Relaxed surfaces of AlCrO3 (C2/c)

Miller indices refer to the conventional cell with roughly a = 10.0 Å, b = 8.2 Å, c = 5.2 Å, beta = 114.0°. A slab's termination, or an adsorbate's site, needn't be the most stable one. Unless it was free, the lattice is the bulk crystal's, which may come from another functional.

A (110) slab (16 Al, 16 Cr and 48 O atoms), relaxed in r2SCAN+U:
80
Lattice="5.338 0 0 -1.0709 12.7809 0 0 0 26.6928" pbc="T T F"
O 0.477 1.751 7.137
O 2.611 8.141 7.137
Cr 1.271 3.268 7.71
O 2.243 5.058 7.748
Cr 3.405 9.658 7.71
O 4.377 11.449 7.748
Al 0.39 0.376 8.186
Al 2.523 6.767 8.186
O 2.874 2.703 8.489
O -0.33 9.093 8.489
O 4.174 6.365 8.742
O 0.97 12.755 8.742
Cr 3.715 4.439 8.799
Cr 0.511 10.829 8.799
O 0.185 3.722 9.15
O 2.319 10.113 9.15
Al 3.057 1.218 9.411
Al -0.148 7.609 9.411
O 4.751 0.762 9.619
O 1.546 7.152 9.619
O 3.721 4.318 10.73
O 0.516 10.709 10.729
Al 0.063 3.846 10.893
Al 2.197 10.237 10.893
O 2.81 1.485 11.119
O -0.394 7.876 11.119
O 1.07 5.103 11.534
O 3.203 11.494 11.535
Cr 4.539 0.71 11.637
Cr 1.335 7.1 11.637
O 0.127 2.477 12.045
O 2.261 8.867 12.045
Al 2.717 4.791 12.057
Al -0.487 11.182 12.057
O 0.889 0.048 12.48
O 3.023 6.438 12.48
Cr 1.867 1.653 12.761
Cr 4 8.044 12.761
O 2.773 3.46 13.227
O -0.431 9.851 13.227
O 3.636 0.909 13.466
O 0.431 7.3 13.466
Cr 4.542 2.716 13.932
Cr 1.338 9.107 13.932
O 0.182 4.322 14.212
O 2.315 10.712 14.213
O 0.944 1.893 14.648
Al 0.487 5.969 14.636
O 3.077 8.283 14.648
Al 2.621 12.359 14.636
Cr 1.869 3.66 15.056
Cr 4.003 10.05 15.056
O 2.135 5.657 15.158
O 4.268 12.047 15.158
O 3.599 2.884 15.574
O 0.394 9.275 15.574
Al 1.008 0.523 15.8
Al 3.141 6.914 15.8
O 2.688 0.051 15.963
O -0.516 6.442 15.963
O 1.658 3.608 17.074
O 3.792 9.998 17.074
Al 3.352 3.151 17.282
Al 0.148 9.542 17.282
O 0.885 0.647 17.543
O 3.019 7.038 17.543
Cr -0.511 6.321 17.894
Cr 1.622 12.712 17.894
O 4.368 4.395 17.951
O 1.164 10.785 17.951
O 3.535 1.667 18.204
O 0.331 8.057 18.204
Al 0.681 3.993 18.507
Al 2.815 10.384 18.507
O 0.961 5.702 18.945
O 3.095 12.092 18.945
Cr 5.137 1.101 18.982
Cr 1.933 7.492 18.983
O 0.593 2.619 19.556
O 2.727 9.009 19.556

A (310) slab (32 Al, 32 Cr and 96 O atoms), relaxed in r2SCAN+U:
160
Lattice="5.338 0 0 -1.0709 27.3474 0 0 0 25.788" pbc="T T F"
O 2.117 3.381 7.416
O 4.25 17.055 7.416
O 3.525 10.643 7.699
O 0.321 24.317 7.699
O 4.754 4.868 7.761
O 1.55 18.542 7.761
O 0.931 12.372 8.007
O 3.064 26.046 8.007
Cr 1.471 1.694 8.054
Cr 3.605 15.367 8.054
O 2.128 6.282 8.171
Al 2.287 7.984 8.152
O 4.261 19.956 8.171
Al 4.42 21.658 8.152
Cr 3.817 3.292 8.285
O 4.009 7.995 8.3
O 3.52 13.443 8.251
Cr 0.613 16.966 8.285
O 0.805 21.669 8.3
O 0.316 27.117 8.251
Al 4.743 9.626 8.391
Al 2.544 11.918 8.361
Al 1.538 23.3 8.391
Al -0.661 25.591 8.361
O 1.167 9.203 8.497
O 3.301 22.877 8.497
O 3.226 1.442 8.613
Cr 1.166 4.664 8.628
O 0.021 15.115 8.613
Cr 3.3 18.338 8.628
Al -0.151 13.327 8.887
Al 1.982 27.001 8.887
Cr 3.921 6.04 9.09
Cr 0.717 19.714 9.09
O 0.321 2.781 9.166
O 2.455 16.454 9.166
O 3.014 4.327 9.715
O -0.19 18.001 9.715
O 0.262 5.584 10.041
O 4.902 10.313 9.972
O 2.395 19.258 10.041
O 1.698 23.987 9.972
O 2.316 11.63 10.206
O -0.888 25.304 10.206
Cr 1.288 9.952 10.649
Cr 3.422 23.626 10.649
O -0.359 13.014 10.666
O 1.775 26.687 10.666
Al 0.408 2.313 10.905
O 3.686 6.984 10.923
Al 2.542 15.987 10.905
O 0.482 20.658 10.923
O 0.201 0.62 11.165
O 2.335 14.294 11.165
O 2.116 2.26 11.339
O 1.065 8.046 11.254
Cr 3.979 11.262 11.261
O 4.25 15.934 11.339
O 3.199 21.719 11.254
Cr 0.775 24.935 11.261
Al 3.091 3.696 11.386
Al 0.018 6.659 11.373
Al -0.113 17.369 11.386
Al 2.151 20.333 11.373
O 2.976 9.693 11.72
Cr 1.378 12.726 11.68
O -0.229 23.366 11.72
Cr 3.512 26.4 11.68
O 4.763 3.376 11.847
O 1.558 17.05 11.848
Al 2.697 8.001 11.919
Al -0.507 21.675 11.919
Cr 1.913 0.408 12.137
Cr 4.047 14.081 12.137
O 0.475 10.961 12.196
O 2.608 24.635 12.196
O 2.791 4.726 12.737
O 3.111 12.38 12.744
O -0.414 18.4 12.737
O -0.094 26.054 12.744
O 0.094 6.007 13.044
O 2.227 19.681 13.044
O 0.414 13.661 13.051
O 2.547 27.335 13.051
O 2.73 7.427 13.592
O -0.475 21.101 13.592
Cr 4.496 4.306 13.651
Cr 1.291 17.98 13.651
O 1.646 1.338 13.94
Al 0.507 10.387 13.869
O 3.78 15.011 13.94
Al 2.641 24.06 13.869
Cr 1.826 5.662 14.108
O 0.229 8.695 14.068
Cr 3.96 19.336 14.108
O 2.362 22.369 14.068
Al 3.318 1.018 14.402
O 4.293 2.454 14.449
Al 3.187 11.728 14.415
Al 0.113 14.692 14.402
O 1.088 16.127 14.449
Al -0.018 25.402 14.415
Cr 4.563 7.126 14.526
O 2.14 10.342 14.534
Cr 1.359 20.8 14.527
O 4.273 24.016 14.534
O 0.87 4.094 14.623
O 3.003 17.767 14.623
Al 0.662 2.401 14.883
O 4.856 11.403 14.865
Al 2.796 16.075 14.883
O 1.652 25.077 14.865
O 3.563 5.374 15.122
Cr 1.916 8.436 15.139
O 0.359 19.048 15.122
Cr 4.05 22.109 15.139
O 0.888 6.758 15.582
O 3.022 20.432 15.582
O 2.943 12.803 15.747
O -0.262 26.477 15.747
O 3.64 8.075 15.816
O 0.436 21.748 15.816
O 3.395 0.387 16.073
O 0.191 14.061 16.073
O 0.749 1.933 16.622
O 2.883 15.607 16.622
Cr 4.621 12.347 16.698
Cr 1.417 26.021 16.698
Al 3.356 5.06 16.901
Al 0.152 18.734 16.901
Cr 5.242 0.05 17.16
O 3.183 3.272 17.175
Cr 2.038 13.724 17.16
O -0.021 16.946 17.175
O 2.037 9.185 17.291
O 4.171 22.858 17.291
Al 0.661 6.47 17.427
Al 3.8 8.761 17.397
Al 2.794 20.144 17.427
Al 0.595 22.435 17.397
Cr 2.592 1.422 17.503
O 5.022 4.944 17.537
O 4.533 10.392 17.488
Cr 4.725 15.096 17.503
O 1.818 18.618 17.537
O 1.329 24.066 17.488
Al 0.918 10.403 17.636
O 1.077 12.105 17.617
Al 3.051 24.077 17.636
O 3.21 25.779 17.617
Cr 4.938 3.02 17.734
Cr 1.733 16.694 17.734
O 2.274 6.015 17.781
O 4.407 19.689 17.781
O 3.788 13.519 18.027
O 0.584 27.193 18.027
O 5.017 7.744 18.089
O 1.813 21.418 18.089
O 4.292 1.332 18.372
O 1.088 15.006 18.372

A (22-1) slab (32 Al, 32 Cr and 96 O atoms), relaxed in r2SCAN+U with the first 68 atoms held:
160
Lattice="11.4612 0 0 -5.4914 12.3047 0 0 0 26.5772" pbc="T T F"
O 1.878 5.807 11.071
O -0.868 11.96 11.071
Cr 2.239 3.809 11.199
Cr -0.507 9.961 11.199
O 3.239 2.097 11.544
O 6.116 2.286 11.532
O 0.493 8.25 11.544
O 3.37 8.438 11.532
Al 9.832 0.223 11.576
Al 7.086 6.375 11.576
Cr 6.477 0.242 11.706
Al 3.122 0.374 11.722
O 4.026 4.511 11.71
Cr 3.731 6.395 11.706
Al 0.376 6.526 11.722
O 1.28 10.663 11.71
Al -0.137 2.81 12.082
Cr 7.969 2.941 12.097
O 7.675 4.825 12.094
Al -2.883 8.962 12.082
Cr 5.224 9.093 12.097
O 4.929 10.977 12.094
Al 4.614 2.961 12.228
Al 1.869 9.113 12.228
O 8.33 0.897 12.271
O -0.254 1.086 12.26
O 5.584 7.05 12.271
O -3 7.238 12.26
Cr -1.999 5.527 12.605
Cr -4.745 11.679 12.605
O 9.823 3.528 12.732
O 7.077 9.681 12.732
O 1.238 3.524 12.921
O -1.508 9.676 12.921
O -0.212 6.062 13.289
O -2.958 12.215 13.289
O 6.182 0.304 13.59
O 3.436 6.457 13.59
O 4.732 2.843 13.957
O 1.986 8.995 13.957
O 7.608 2.838 14.146
O 4.863 8.991 14.146
Cr 7.969 0.84 14.273
Cr 5.224 6.992 14.273
O 6.224 5.28 14.618
O -2.36 5.469 14.607
O 3.478 11.433 14.618
O -5.106 11.622 14.607
Al 1.355 3.406 14.65
Al -1.39 9.558 14.65
O 9.756 1.542 14.784
Cr 9.462 3.426 14.781
Al 6.107 3.557 14.796
O 7.011 7.694 14.784
Cr 6.716 9.578 14.781
Al 3.361 9.709 14.796
O 1.944 1.856 15.168
Al 2.848 5.993 15.157
Cr -0.507 6.124 15.172
O -0.802 8.008 15.168
Al 0.102 12.145 15.157
Cr -3.253 12.277 15.172
O -0.146 4.081 15.346
O 2.731 4.269 15.334
Al 7.599 6.144 15.302
O -2.892 10.233 15.346
O -0.015 10.422 15.334
Al 4.854 12.296 15.302
O 6.66 6.206 7.423
O 9.145 0.109 7.455
O 3.975 5.041 7.761
O 7.467 2.551 7.889
O 4.813 8.499 7.893
Cr 10.698 0.652 8.241
O -1.045 2.589 8.187
O -3.741 8.688 8.247
Cr 8.008 6.768 8.323
O 6.281 11.175 8.389
O 1.116 1.302 8.498
O 9.083 5.101 8.459
O 0.58 5.162 8.494
O -1.513 7.5 8.509
O -2.251 11.393 8.541
Al 8.881 3.343 8.6
Al 4.189 3.436 8.569
Al 6.123 9.426 8.58
O 4.737 1.716 8.688
Cr 0.717 3.184 8.717
Al 5.475 5.754 8.73
Cr -2.018 9.354 8.704
O 2.045 7.648 8.784
Al 2.854 11.929 8.922
Cr 2.465 5.719 8.961
Al 1.358 9.173 8.956
Al -0.915 5.911 9.064
O 2.722 10.185 9.11
Al -3.814 12.048 9.081
Cr -0.589 12.166 9.119
O -0.12 10.056 9.156
O 2.6 3.722 9.296
O 5.667 4.041 9.331
Cr 6.582 2.374 9.432
Cr 3.871 8.414 9.46
O 6.821 0.333 9.626
O 4.161 6.502 9.777
O 6.899 6.464 9.823
O 9.697 0.287 9.861
O 8.3 2.901 10.225
O 5.55 9.087 10.233
O 0.462 3.253 10.543
O -2.23 9.397 10.538
O -0.992 5.865 10.841
O -3.738 11.981 10.852
Cr 3.758 2.475 15.61
O 4.077 0.539 15.687
Cr 0.964 8.748 15.655
O 1.35 6.733 15.799
O 6.975 0.532 16.032
O 4.189 6.648 16.055
O 5.459 3.094 16.329
O 2.703 9.286 16.339
O 6.27 9.666 16.628
O 9.2 3.427 16.664
O 4.977 12.284 17.018
O -0.788 6.015 17.083
O 7.906 6.143 17.088
O -3.641 12.225 17.237
Cr -0.576 4.093 17.348
Cr -3.512 10.276 17.411
O 3.358 2.381 17.679
Cr 0.998 6.713 17.712
O 0.548 8.678 17.687
Al 7.065 0.512 17.812
O 0.5 2.404 17.766
Al 1.956 3.329 17.794
Al 4.099 6.542 17.823
Cr 3.767 0.341 17.911
Al 0.35 0.645 17.964
O 1.264 4.854 18.015
O -1.639 10.622 18.115
Cr 5.199 3.063 18.17
Al -2.17 6.158 18.192
Cr 2.514 9.384 18.177
Al 8.511 3.149 18.28
Al 5.768 9.104 18.259
O 5.527 1.123 18.4
O 4.522 4.913 18.399
Cr 6.451 5.639 18.361
O 2.643 7.356 18.383
O 5.509 7.39 18.4
Al -1.032 9.056 18.359
O 2.108 11.236 18.393
O 8.454 1.401 18.501
O 6.911 3.745 18.615
O 4.262 9.926 18.704
Cr 4.009 11.9 18.657
O -1.848 4.487 18.864
O -4.154 9.605 18.926
O -1.714 7.635 18.966
O 11.081 0.169 19.438

A (001) slab (24 Al, 24 Cr and 72 O atoms), relaxed in r2SCAN+U:
120
Lattice="8.5479 0 0 0 10.4161 0 0 0 27.3793" pbc="T T F"
O 1.948 3.786 7.116
O 6.222 8.994 7.116
O 4.986 1.15 7.309
O 7.738 3.722 7.318
O 0.712 6.358 7.309
O 3.464 8.93 7.318
Al 3.298 4.622 7.595
Al 7.572 9.83 7.595
Cr 6.208 2.438 7.711
Cr 0.737 2.545 7.708
Cr 1.934 7.646 7.711
Cr 5.011 7.753 7.708
Al 3.612 0.225 7.844
Al 7.886 5.433 7.844
O 7.737 1.112 7.991
O 4.774 3.848 7.987
O 3.463 6.32 7.991
O 0.5 9.056 7.987
O 2.127 1.2 8.051
O 6.401 6.408 8.051
O 6.449 2.708 9.623
O 2.175 7.916 9.623
O 3.675 0.045 9.663
O 0.735 2.709 9.663
Al 4.999 3.65 9.731
O 7.949 5.253 9.663
O 5.009 7.917 9.663
Al 0.725 8.858 9.731
Cr 2.262 1.366 10.004
Cr 6.536 6.574 10.004
Cr 7.755 1.386 10.061
Cr 3.481 6.594 10.061
O 3.666 2.763 10.384
Al 0.689 4.36 10.376
O 7.939 7.971 10.384
Al 4.963 9.568 10.376
O 0.747 0.059 10.452
O 6.45 0.059 10.479
O 2.176 5.267 10.479
O 5.021 5.267 10.452
O 2.105 1.586 12.012
O 6.379 6.794 12.012
O 7.793 1.625 12.069
Al 3.544 2.539 12.123
O 0.596 4.138 12.127
O 3.519 6.833 12.069
Al 7.818 7.747 12.123
O 4.87 9.346 12.127
Cr 0.8 0.293 12.476
Cr 6.315 0.28 12.469
Cr 2.042 5.488 12.469
Cr 5.074 5.501 12.476
O 4.878 1.655 12.804
Al 7.832 3.244 12.831
O 0.604 6.863 12.804
Al 3.558 8.452 12.83
O 3.521 4.159 12.878
O 6.381 4.191 12.942
O 2.107 9.399 12.942
O 7.795 9.367 12.878
O 6.441 0.499 14.437
O 2.167 5.707 14.437
O 0.753 0.531 14.502
Al 4.99 1.446 14.549
O 5.027 5.739 14.502
Al 0.716 6.654 14.549
O 7.944 3.035 14.576
O 3.67 8.243 14.576
Cr 3.474 4.397 14.903
Cr 6.506 4.41 14.91
Cr 2.232 9.618 14.91
Cr 7.748 9.605 14.903
O 3.678 0.552 15.253
Al 0.73 2.151 15.256
O 5.029 3.065 15.31
O 7.952 5.76 15.253
Al 5.004 7.36 15.256
O 0.755 8.273 15.31
O 2.169 3.104 15.367
O 6.443 8.312 15.367
O 3.526 4.631 16.927
O 6.372 4.631 16.9
O 2.098 9.839 16.9
O 7.8 9.839 16.927
Al 3.585 0.33 17.003
O 0.608 1.927 16.995
Al 7.859 5.538 17.003
O 4.882 7.135 16.995
Cr 5.067 3.304 17.318
Cr 0.793 8.512 17.318
Cr 2.012 3.324 17.376
Cr 6.286 8.532 17.376
Al 7.823 1.04 17.648
Al 3.549 6.248 17.648
O 3.539 1.981 17.716
O 0.599 4.645 17.716
O 7.813 7.189 17.716
O 4.873 9.853 17.716
O 6.373 1.982 17.756
O 2.099 7.19 17.756
O 2.147 3.49 19.328
O 6.421 8.698 19.328
O 8.048 0.842 19.392
O 5.084 3.578 19.388
O 3.774 6.05 19.392
O 0.811 8.786 19.388
Al 0.662 4.465 19.535
Al 4.936 9.673 19.535
Cr 3.537 2.145 19.672
Cr 6.613 2.252 19.669
Cr 7.811 7.353 19.672
Cr 2.34 7.46 19.669
Al 0.976 0.068 19.784
Al 5.25 5.276 19.784
O 5.084 0.968 20.061
O 7.836 3.54 20.07
O 0.81 6.176 20.061
O 3.562 8.748 20.07
O 2.326 0.904 20.263
O 6.6 6.112 20.263
